Relaxed surfaces of KSr2Ba3Mn6O18 (P63/mcm)

Miller indices refer to the conventional cell with roughly a = 9.6 Å, c = 9.2 Å. A slab's termination, or an adsorbate's site, needn't be the most stable one. Unless it was free, the lattice is the bulk crystal's, which may come from another functional.

A (10-10) slab (12 Ba, 4 K, 24 Mn, 72 O and 8 Sr atoms), relaxed in r2SCAN with the first 58 atoms held:
120
Lattice="9.1613 0 0 0 9.6129 0 0 0 32.4499" pbc="T T F"
O 2.29 3.889 13.207
O 6.871 5.724 13.207
O 0 2.331 13.367
O 4.581 2.331 13.367
O 0 7.281 13.367
O 4.581 7.281 13.367
O 6.871 0.867 13.568
O 2.29 8.746 13.568
O 0 0 14.796
O 4.581 0 14.796
Ba 2.29 1.65 14.796
Mn 5.602 1.591 14.796
Mn 8.14 1.591 14.796
O 6.871 2.971 14.796
K 0 4.806 14.796
K 4.581 4.806 14.796
O 2.29 6.642 14.796
Mn 1.021 8.022 14.796
Mn 3.56 8.022 14.796
Ba 6.871 7.963 14.796
O 6.871 0.867 16.024
O 2.29 8.746 16.024
O 0 2.331 16.225
O 4.581 2.331 16.225
O 0 7.281 16.225
O 4.581 7.281 16.225
O 2.29 3.889 16.385
O 6.871 5.724 16.385
Ba 6.871 3.228 17.53
Ba 2.29 6.385 17.53
Sr 0 0 17.571
Sr 4.581 0 17.571
O 2.29 1.773 17.594
Mn 1.021 3.199 17.581
Mn 3.56 3.199 17.581
Mn 5.602 6.414 17.581
Mn 8.14 6.414 17.581
O 6.871 7.84 17.594
O 0 4.806 17.654
O 4.581 4.806 17.654
O 2.29 3.9 18.822
O 6.871 5.713 18.822
O 0 2.403 18.958
O 4.581 2.403 18.958
O 0 7.21 18.958
O 4.581 7.21 18.958
O 6.871 0.906 19.095
O 2.29 8.707 19.095
O 0 0 20.263
O 4.581 0 20.263
Mn 5.602 1.608 20.336
Mn 8.14 1.608 20.336
O 6.871 3.034 20.323
Sr 0 4.806 20.346
Sr 4.581 4.806 20.346
O 2.29 6.579 20.323
Mn 1.021 8.005 20.336
Mn 3.56 8.005 20.336
O 0.081 2.58 8.088
O 4.663 7.031 8.086
O 6.938 0.886 8.185
O 2.36 8.726 8.189
Mn 8.255 1.687 9.128
Mn 3.677 7.923 9.126
Ba 2.301 1.511 9.226
Ba 6.883 8.101 9.225
O 4.596 0.018 9.269
O 6.868 3.002 9.32
O 2.29 6.61 9.32
O 0.015 9.591 9.268
Mn 5.747 1.491 9.465
Sr 0.065 4.689 9.536
Sr 4.649 4.92 9.537
Mn 1.167 8.12 9.467
O 4.526 2.495 10.461
O 9.107 7.115 10.46
O 6.753 0.789 10.703
O 9.13 2.322 10.672
O 2.259 3.908 10.713
O 6.838 5.705 10.713
O 4.548 7.292 10.671
O 2.167 8.825 10.708
O 2.318 1.776 11.975
Mn 3.552 3.199 12.021
O 4.567 4.83 11.966
O 9.147 4.783 11.967
Mn 8.133 6.413 12.021
O 6.899 7.837 11.974
Sr 9.062 0.034 12.091
Mn 1.021 3.169 12.05
Ba 6.863 3.213 12.119
Ba 2.282 6.399 12.119
Mn 5.602 6.444 12.051
Sr 4.478 9.579 12.091
Ba 2.3 1.583 20.331
Ba 6.881 8.03 20.331
O 6.854 0.93 21.584
O 2.158 4.1 21.611
O 6.738 5.513 21.611
O 2.273 8.683 21.584
O 4.558 2.585 21.739
O 9.138 7.028 21.74
O 9.145 2.432 21.79
O 4.565 7.182 21.79
Mn 1.214 3.359 22.86
Mn 5.795 6.255 22.86
K 4.655 0.008 23.046
O 2.335 1.889 23.049
O 6.916 7.725 23.049
K 0.075 9.606 23.045
Ba 6.937 3.23 23.11
Ba 2.357 6.383 23.11
O 0.051 4.768 23.155
O 4.632 4.845 23.155
Mn 3.742 3.123 23.288
Mn 8.323 6.491 23.288
O 2.421 3.988 24.122
O 7.002 5.626 24.121
O 4.662 2.36 24.396
O 0.082 7.254 24.396

A (10-10) slab (12 Ba, 4 K, 24 Mn, 72 O and 8 Sr atoms), relaxed in r2SCAN with the first 48 atoms held:
120
Lattice="9.1613 0 0 0 9.6129 0 0 0 32.2492" pbc="T T F"
O 2.29 3.889 13.207
O 6.871 5.724 13.207
O 0 2.331 13.367
O 4.581 2.331 13.367
O 0 7.281 13.367
O 4.581 7.281 13.367
O 6.871 0.867 13.568
O 2.29 8.746 13.568
O 0 0 14.796
O 4.581 0 14.796
Ba 2.29 1.65 14.796
Mn 5.602 1.591 14.796
Mn 8.14 1.591 14.796
O 6.871 2.971 14.796
K 0 4.806 14.796
K 4.581 4.806 14.796
O 2.29 6.642 14.796
Mn 1.021 8.022 14.796
Mn 3.56 8.022 14.796
Ba 6.871 7.963 14.796
O 6.871 0.867 16.024
O 2.29 8.746 16.024
O 0 2.331 16.225
O 4.581 2.331 16.225
O 0 7.281 16.225
O 4.581 7.281 16.225
O 2.29 3.889 16.385
O 6.871 5.724 16.385
Ba 6.871 3.228 17.53
Ba 2.29 6.385 17.53
Sr 0 0 17.571
Sr 4.581 0 17.571
O 2.29 1.773 17.594
Mn 1.021 3.199 17.581
Mn 3.56 3.199 17.581
Mn 5.602 6.414 17.581
Mn 8.14 6.414 17.581
O 6.871 7.84 17.594
O 0 4.806 17.654
O 4.581 4.806 17.654
O 2.29 3.9 18.822
O 6.871 5.713 18.822
O 0 2.403 18.958
O 4.581 2.403 18.958
O 0 7.21 18.958
O 4.581 7.21 18.958
O 6.871 0.906 19.095
O 2.29 8.707 19.095
O 0.243 2.692 8.113
O 4.825 6.92 8.112
O 7.098 1.17 8.161
O 4.899 2.553 8.19
O 0.317 7.06 8.19
O 2.517 8.442 8.16
Ba 2.386 1.497 9.128
Mn 8.202 2.114 9.118
Mn 3.621 7.498 9.116
Ba 6.966 8.115 9.128
O 4.731 0.06 9.199
O 0.15 9.553 9.2
Mn 5.577 1.482 9.293
O 7.323 3.545 9.317
O 2.742 6.066 9.314
Mn 0.996 8.13 9.293
Sr 4.937 4.688 9.363
Sr 0.356 4.924 9.363
O 6.847 1.123 10.476
O 2.267 8.488 10.475
O 0.024 2.178 10.65
O 4.603 7.434 10.649
O 4.589 2.305 10.67
O 2.267 3.81 10.728
O 6.847 5.802 10.728
O 0.009 7.307 10.67
O 0.008 4.794 11.884
O 4.588 4.819 11.884
O 2.307 1.73 11.997
Mn 1.036 3.162 12.021
Mn 3.565 3.173 12.017
Mn 8.146 6.44 12.017
Mn 5.616 6.451 12.021
O 6.887 7.883 11.996
Sr 9.102 0.001 12.097
Ba 6.895 3.249 12.117
Ba 2.314 6.364 12.117
Sr 4.522 9.612 12.098
Sr 0.015 4.8 20.215
Sr 4.595 4.813 20.215
O 0.002 0.005 20.27
Ba 2.291 1.575 20.331
Mn 5.611 1.596 20.327
Mn 8.138 1.606 20.33
O 6.864 3.03 20.347
O 2.283 6.583 20.347
Mn 1.03 8.016 20.327
Mn 3.557 8.007 20.33
Ba 6.872 8.037 20.331
O 4.582 9.608 20.27
O 6.875 0.905 21.577
O 2.295 8.708 21.577
O 2.462 4.069 21.651
O 7.042 5.544 21.651
O 4.656 2.418 21.796
O 9.113 2.451 21.762
O 0.075 7.194 21.796
O 4.532 7.162 21.762
K 4.557 0.006 22.946
Mn 3.478 3.344 22.913
Mn 8.059 6.269 22.913
K 9.138 9.607 22.946
Ba 6.877 3.251 23.028
Ba 2.297 6.362 23.028
O 2.324 1.877 23.066
Mn 1.037 3.264 23.068
O 0.038 4.838 23.121
O 4.619 4.775 23.121
Mn 5.617 6.349 23.068
O 6.904 7.735 23.066
O 2.333 3.99 24.197
O 6.913 5.622 24.197

A (10-11) slab (12 Ba, 4 K, 24 Mn, 72 O and 8 Sr atoms, net moment 4 μB), relaxed in r2SCAN with the first 44 atoms held:
120
Lattice="9.6129 0 0 4.8064 12.3788 0 0 0 28.0033" pbc="T T F"
O 10.519 5.767 11.937
Mn 11.221 7.542 11.872
Ba 6.456 11.865 12.038
O 11.448 11.865 12.038
O 5.713 5.584 12.139
Mn 6.414 3.81 12.204
O 2.331 2.142 12.521
O 7.281 2.142 12.521
O 9.613 8.248 12.613
Sr 4.806 8.304 12.551
Mn 8.022 0.426 12.891
O 13.553 11.039 12.947
O 7.84 4.758 13.048
Ba 3.228 4.715 13.095
Mn 8.005 9.053 13.245
O 8.695 10.796 13.214
K 4.806 1.181 13.578
O 9.613 1.181 13.578
O 7.21 7.371 13.578
O 12.016 7.371 13.578
O 5.724 3.945 13.942
Mn 6.414 5.689 13.911
O 6.579 9.983 14.108
Ba 11.191 10.026 14.061
O 10.479 3.702 14.209
Mn 1.591 1.937 14.265
O 4.806 6.493 14.544
O 2.331 0.22 14.636
O 7.281 0.22 14.636
Sr 9.613 6.438 14.605
O 8.707 9.158 15.017
Mn 8.005 10.932 14.952
O 2.971 2.876 15.118
Ba 7.963 2.876 15.118
O 3.9 8.974 15.219
Mn 3.199 7.2 15.284
O 2.331 5.532 15.601
O 7.281 5.532 15.601
Sr 4.806 11.694 15.632
O 9.613 11.638 15.693
O 0.867 2.05 16.027
Mn 1.591 3.816 15.972
O 11.386 8.148 16.128
Ba 6.385 8.105 16.176
Ba 1.518 3.536 7.826
O 5.689 9.105 7.928
O 8.496 3.04 7.952
O 7.257 5.838 8.138
O 9.161 12.26 8.114
O 1.655 0.913 8.23
Mn 6.608 7.567 8.216
O 5.966 3.577 8.263
Mn 7.475 4.135 8.641
O 2.594 5.753 8.561
Sr 4.793 11.619 8.561
Mn 3.115 0.434 8.995
Ba 12.671 8.39 8.965
O 7.87 8.482 8.952
O 3.624 2.234 9.08
O 12.159 11.061 9.427
O 9.765 4.814 9.543
O 7.023 11.09 9.464
O 5.699 7.412 9.705
Ba 6.328 1.182 9.84
Sr 4.651 5.087 9.779
Mn 6.441 9.434 9.833
Mn 11.222 5.691 10.118
O 10.548 7.43 10.099
O 7.312 3.971 10.403
K 9.62 10.182 10.425
O 4.805 9.995 10.451
O 2.357 3.907 10.563
O 3.623 0.542 10.716
Mn 3.265 2.395 10.891
O 8.768 0.308 11.031
Ba 8.141 6.605 10.961
O 3.099 6.662 11.061
Mn 12.794 10.915 11.16
O 4.858 3.015 11.385
O 7.126 9.167 11.501
O 12.057 9.214 11.509
Sr 9.598 3.347 11.765
Mn 6.428 0.099 16.327
O 5.726 1.8 16.289
K 4.865 4.522 16.62
O 9.631 4.587 16.666
O 7.167 10.761 16.703
O 12.051 10.78 16.671
Mn 12.779 9.078 17.028
Ba 3.325 1.011 17.056
O 3.886 7.307 17.072
O 7.884 0.987 17.183
O 8.873 7.325 17.309
Mn 7.997 5.224 17.4
Sr 9.705 9.826 17.55
O 7.29 3.615 17.663
O 2.309 3.612 17.849
O 4.811 9.94 17.759
O 5.771 0.151 18.115
Mn 6.524 1.888 18.145
O 6.705 6.3 18.312
O 0.903 0.196 18.396
Ba 11.264 6.371 18.355
Mn 6.43 10.506 18.393
Sr 9.494 2.654 18.52
O 11.932 8.986 18.638
O 7.207 8.906 18.726
O 4.734 2.724 18.841
Mn 8.132 7.274 18.876
O 8.824 5.45 18.994
O 7.92 11.581 19.154
Mn 3.226 3.27 19.319
Ba 12.758 11.5 19.31
O 7.48 1.703 19.6
K 4.841 7.76 19.618
Mn 1.839 0.108 19.872
O 2.259 1.943 19.99
O 3.226 4.671 20.123
O 9.181 7.662 20.06
O 5.796 10.963 20.223
